Relaxed surfaces of CoIr (Pmma)

Miller indices refer to the conventional cell with roughly a = 4.2 Å, b = 2.6 Å, c = 4.5 Å. A slab's termination, or an adsorbate's site, needn't be the most stable one. Unless it was free, the lattice is the bulk crystal's, which may come from another functional.

A (100) slab (12 Co and 12 Ir atoms), relaxed in r2SCAN:
24
Lattice="2.696 0 0 0 8.9758 0 0 0 24.7632" pbc="T T F"
Co 0 0.754 7.212
Ir 1.348 3.045 7.192
Co 0 5.242 7.212
Ir 1.348 7.533 7.192
Co 0 3.778 9.24
Co 0 8.266 9.24
Ir 1.348 1.458 9.256
Ir 1.348 5.946 9.256
Co 0 0.726 11.331
Ir 1.348 3.058 11.339
Co 0 5.214 11.331
Ir 1.348 7.546 11.339
Ir 1.348 1.43 13.425
Co 0 3.762 13.432
Ir 1.348 5.918 13.425
Co 0 8.25 13.432
Co 0 0.71 15.523
Ir 1.348 3.03 15.507
Co 0 5.198 15.523
Ir 1.348 7.518 15.507
Ir 1.348 1.443 17.571
Co 0 3.734 17.551
Ir 1.348 5.931 17.571
Co 0 8.221 17.551

A (001) slab (8 Co and 8 Ir atoms, net moment 0.1 μB), relaxed in r2SCAN:
16
Lattice="2.696 0 0 0 4.1773 0 0 0 30.8212" pbc="T T F"
Co 0 3.133 7.313
Ir 1.348 1.044 7.846
Ir 1.348 3.133 9.497
Co 0 1.044 10.176
Co 0 3.133 11.663
Ir 1.348 1.044 12.353
Ir 1.348 3.133 13.968
Co 0 1.044 14.684
Co 0 3.133 16.137
Ir 1.348 1.044 16.853
Ir 1.348 3.133 18.468
Co 0 1.044 19.158
Co 0 3.133 20.645
Ir 1.348 1.044 21.325
Ir 1.348 3.133 22.975
Co 0 1.044 23.509

A (011) slab (20 Co and 20 Ir atoms), relaxed in r2SCAN:
40
Lattice="4.1773 0 0 0 10.4709 0 0 0 24.3914" pbc="T T F"
Ir 3.133 1.9 7.273
Co 3.133 4.531 7.33
Ir 3.133 7.135 7.273
Co 3.133 9.766 7.33
Ir 1.044 3.249 7.91
Ir 1.044 8.485 7.91
Co 1.044 0.521 8.001
Co 1.044 5.757 8.001
Ir 3.133 0.517 9.494
Co 3.133 3.233 9.524
Ir 3.133 5.752 9.494
Co 3.133 8.469 9.524
Ir 1.044 1.903 10.292
Co 1.044 4.444 10.251
Ir 1.044 7.139 10.292
Co 1.044 9.679 10.251
Co 3.133 1.834 11.828
Ir 3.133 4.379 11.801
Co 3.133 7.069 11.828
Ir 3.133 9.614 11.801
Ir 1.044 0.538 12.59
Co 1.044 3.084 12.563
Ir 1.044 5.774 12.59
Co 1.044 8.319 12.563
Co 3.133 0.474 14.14
Ir 3.133 3.014 14.1
Co 3.133 5.709 14.14
Ir 3.133 8.249 14.1
Co 1.044 1.684 14.867
Ir 1.044 4.401 14.897
Co 1.044 6.92 14.867
Ir 1.044 9.636 14.897
Co 3.133 4.396 16.39
Co 3.133 9.631 16.39
Ir 3.133 1.668 16.481
Ir 3.133 6.904 16.481
Co 1.044 0.387 17.061
Ir 1.044 3.018 17.118
Co 1.044 5.622 17.061
Ir 1.044 8.253 17.118

A (101) slab (16 Co and 16 Ir atoms), relaxed in r2SCAN:
32
Lattice="2.696 0 0 0 12.2623 0 0 0 26.0101" pbc="T T F"
Co 0 2.779 7.335
Co 0 8.91 7.335
Ir 1.348 4.705 8.184
Ir 1.348 10.836 8.184
Ir 1.348 1.089 8.594
Ir 1.348 7.22 8.594
Co 0 3.052 9.688
Co 0 9.183 9.688
Co 0 5.514 10.225
Co 0 11.646 10.225
Ir 1.348 1.341 11.237
Ir 1.348 7.472 11.237
Ir 1.348 3.939 11.701
Ir 1.348 10.07 11.701
Co 0 5.895 12.746
Co 0 12.026 12.746
Co 0 2.204 13.264
Co 0 8.335 13.264
Ir 1.348 4.16 14.309
Ir 1.348 10.291 14.309
Ir 1.348 0.627 14.774
Ir 1.348 6.759 14.774
Co 0 2.585 15.786
Co 0 8.716 15.786
Co 0 5.047 16.322
Co 0 11.178 16.322
Ir 1.348 0.879 17.416
Ir 1.348 7.01 17.416
Ir 1.348 3.394 17.826
Ir 1.348 9.525 17.826
Co 0 5.32 18.675
Co 0 11.452 18.675
